Relaxed structures from a DFT study of the gas-phase reaction Si(CH3)3(NHSi(CH3)3) + SiH3NHSiH3 → Si(CH3)3(N(SiH3)2) + Si(CH3)3(NH2); second reactant: a molecular model of an imide bridge, surface modeled: silicon nitride

They can include metastable forms and fragments. Learned potentials proposed many of the starting structures.

A free molecule (3 C, 15 H, 1 N and 3 Si atoms, singlet), relaxed in ωB97X-D3(BJ):
22
pbc="F F F"
C 1.025 0.299 -1.931
H 0.587 -0.492 -2.559
H 2.111 0.307 -2.117
H 0.623 1.267 -2.267
Si 0.716 0.004 -0.11
C 1.502 1.376 0.886
H 1.091 2.355 0.594
H 2.592 1.401 0.721
H 1.331 1.243 1.965
C 1.444 -1.643 0.387
H 2.533 -1.655 0.217
H 1.27 -1.858 1.453
H 0.998 -2.461 -0.202
N -1.012 -0.007 0.159
Si -2.138 0.226 -1.126
H -2.022 -0.821 -2.175
H -3.503 0.156 -0.537
H -1.976 1.55 -1.785
Si -1.656 -0.255 1.743
H -2.52 -1.464 1.8
H -0.527 -0.435 2.692
H -2.47 0.906 2.192
